Relaxed structures: P21/m TiS3(001) on Pna21 CdP2(010)

3 cells of TiS3(001) on 1 of CdP2(010), with [100] along [001]; the film is strained by +3.6% and −2.8% in the plane and +0.5% along its normal. The learned potential PET-MAD placed the film on the substrate, for up to three pairs of terminations. DFT then relaxed up to 6 Å on each side of the interface, with the rest of the substrate held and the rest of the film rigid, and the same atoms of each slab alone.

The interface (14 Cd, 28 P, 54 S and 18 Ti atoms), relaxed in r2SCAN+rVV10:
114
Lattice="5.1701 0 0 0 9.9192 0 0 0 60.48" pbc="T T F"
Cd 5.036 1.208 7.575
P 3.156 9.587 7.998
P 1.864 1.167 9.057
P 4.423 8.567 9.456
Cd 2.388 3.349 10.223
P 0.7 9.915 10.5
P 0.666 5.179 10.618
Cd 2.645 8.373 11.328
P 4.42 3.811 11.669
P 1.766 6.155 12.224
Cd 5.155 1.514 12.477
P 3.342 4.927 13.185
P 3.357 9.857 13.399
Cd 0.003 6.48 14.084
P 1.79 1.186 14.307
P 4.375 8.733 14.942
Cd 2.588 3.439 15.166
P 0.772 0.062 15.851
P 0.772 5.022 16.1
Cd 2.588 8.398 16.785
P 4.375 3.774 17.009
P 1.79 6.145 17.644
Cd 0.003 1.521 17.867
P 3.357 4.897 18.552
P 3.357 9.857 18.801
Cd 0.003 6.48 19.486
P 1.79 1.186 19.71
P 4.375 8.733 20.345
Cd 2.588 3.439 20.568
P 0.763 0.072 21.26
P 0.749 5.005 21.495
Cd 2.567 8.396 22.157
P 4.323 3.788 22.447
P 1.816 6.121 23.021
Cd 0.044 1.563 23.295
P 3.243 4.764 24.072
P 3.335 9.88 24.157
Cd 4.955 6.611 24.48
P 1.87 1.337 25.099
P 4.413 8.777 25.692
P 0.641 0.363 26.585
Cd 2.533 8.877 27.402
S 3.233 0.824 29.573
S 3.148 7.449 29.631
S 0.006 4.127 29.66
S 3.136 4.133 29.688
S 0.027 7.453 29.693
S 0.094 0.839 29.817
Ti 4.164 2.492 31.213
Ti 4.169 5.759 31.209
Ti 4.168 9.109 31.223
S 1.595 2.484 32.048
S 1.589 5.785 32.042
S 1.593 9.095 32.048
S 4.16 0.834 32.998
S 4.188 4.137 32.994
S 4.171 7.434 32.979
Ti 1.591 0.827 33.836
Ti 1.591 4.134 33.836
Ti 1.591 7.44 33.836
S 0.579 2.508 35.371
S 2.619 2.461 35.35
S 0.579 5.814 35.371
S 2.619 5.768 35.35
S 0.579 9.12 35.371
S 2.619 9.074 35.35
S 4.013 0.812 38.438
S 4.013 4.118 38.438
S 4.013 7.425 38.438
S 1.972 0.838 38.467
S 1.972 4.145 38.467
S 1.972 7.451 38.467
Ti 3.002 2.479 39.977
Ti 3.002 5.786 39.977
Ti 3.002 9.092 39.977
S 0.409 2.481 40.836
S 0.409 5.788 40.836
S 0.409 9.094 40.836
S 2.997 0.826 41.76
S 2.997 4.132 41.76
S 2.997 7.439 41.76
Ti 0.413 0.827 42.619
Ti 0.413 4.134 42.619
Ti 0.413 7.44 42.619
S 1.441 2.461 44.133
S 1.441 5.768 44.133
S 1.441 9.074 44.133
S 4.57 2.508 44.154
S 4.57 5.814 44.154
S 4.57 9.12 44.154
S 0.794 0.838 47.25
S 2.834 0.812 47.22
S 0.794 4.145 47.25
S 2.834 4.118 47.22
S 2.834 7.425 47.22
S 0.794 7.451 47.25
Ti 1.823 2.479 48.76
Ti 1.823 5.786 48.76
Ti 1.823 9.092 48.76
S 4.409 2.481 49.612
S 4.409 5.787 49.612
S 4.409 9.093 49.612
S 1.824 0.825 50.529
S 1.824 4.132 50.529
S 1.824 7.438 50.529
Ti 4.409 0.828 51.386
Ti 4.409 4.135 51.386
Ti 4.409 7.441 51.386
S 0.258 2.473 52.909
S 3.388 2.488 52.904
S 0.258 5.779 52.909
S 3.388 5.795 52.904
S 0.258 9.085 52.909
S 3.388 9.101 52.904

The strained slab of P21/m TiS3(001) alone (54 S and 18 Ti atoms), relaxed in r2SCAN+rVV10:
72
Lattice="5.1701 0 0 0 9.9192 0 0 0 38.4" pbc="T T F"
S 0.017 0.827 7.59
S 3.147 0.829 7.593
S 0.017 4.133 7.59
S 3.147 4.136 7.593
S 0.017 7.44 7.59
S 3.147 7.442 7.593
Ti 4.169 2.481 9.11
Ti 4.169 5.788 9.11
Ti 4.169 9.094 9.11
S 1.581 2.482 9.956
S 1.581 5.788 9.956
S 1.581 9.095 9.956
S 4.169 0.828 10.895
S 4.169 4.134 10.895
S 4.169 7.441 10.895
Ti 1.581 0.827 11.739
Ti 1.581 4.133 11.739
Ti 1.581 7.44 11.739
S 0.569 2.507 13.274
S 2.609 2.461 13.253
S 0.569 5.814 13.274
S 2.609 5.767 13.253
S 0.569 9.12 13.274
S 2.609 9.074 13.253
S 4.002 0.811 16.34
S 4.002 4.118 16.34
S 4.002 7.424 16.34
S 1.962 0.838 16.37
S 1.962 4.145 16.37
S 1.962 7.451 16.37
Ti 2.992 2.479 17.88
Ti 2.992 5.785 17.88
Ti 2.992 9.092 17.88
S 0.399 2.481 18.738
S 0.399 5.788 18.738
S 0.399 9.094 18.738
S 2.987 0.826 19.663
S 2.987 4.132 19.663
S 2.987 7.438 19.663
Ti 0.403 0.827 20.521
Ti 0.403 4.133 20.521
Ti 0.403 7.44 20.521
S 1.431 2.461 22.036
S 1.431 5.767 22.036
S 1.431 9.074 22.036
S 4.56 2.507 22.057
S 4.56 5.814 22.057
S 4.56 9.12 22.057
S 2.824 0.811 25.123
S 2.824 4.118 25.123
S 2.824 7.424 25.123
S 0.784 0.838 25.152
S 0.784 4.145 25.152
S 0.784 7.451 25.152
Ti 1.813 2.479 26.662
Ti 1.813 5.785 26.662
Ti 1.813 9.092 26.662
S 4.398 2.48 27.515
S 4.398 5.787 27.515
S 4.398 9.093 27.515
S 1.813 0.825 28.431
S 1.813 4.131 28.431
S 1.813 7.438 28.431
Ti 4.398 0.828 29.289
Ti 4.398 4.134 29.289
Ti 4.398 7.441 29.289
S 0.248 2.472 30.811
S 3.378 2.488 30.807
S 0.248 5.779 30.811
S 3.378 5.795 30.807
S 0.248 9.085 30.811
S 3.378 9.101 30.807
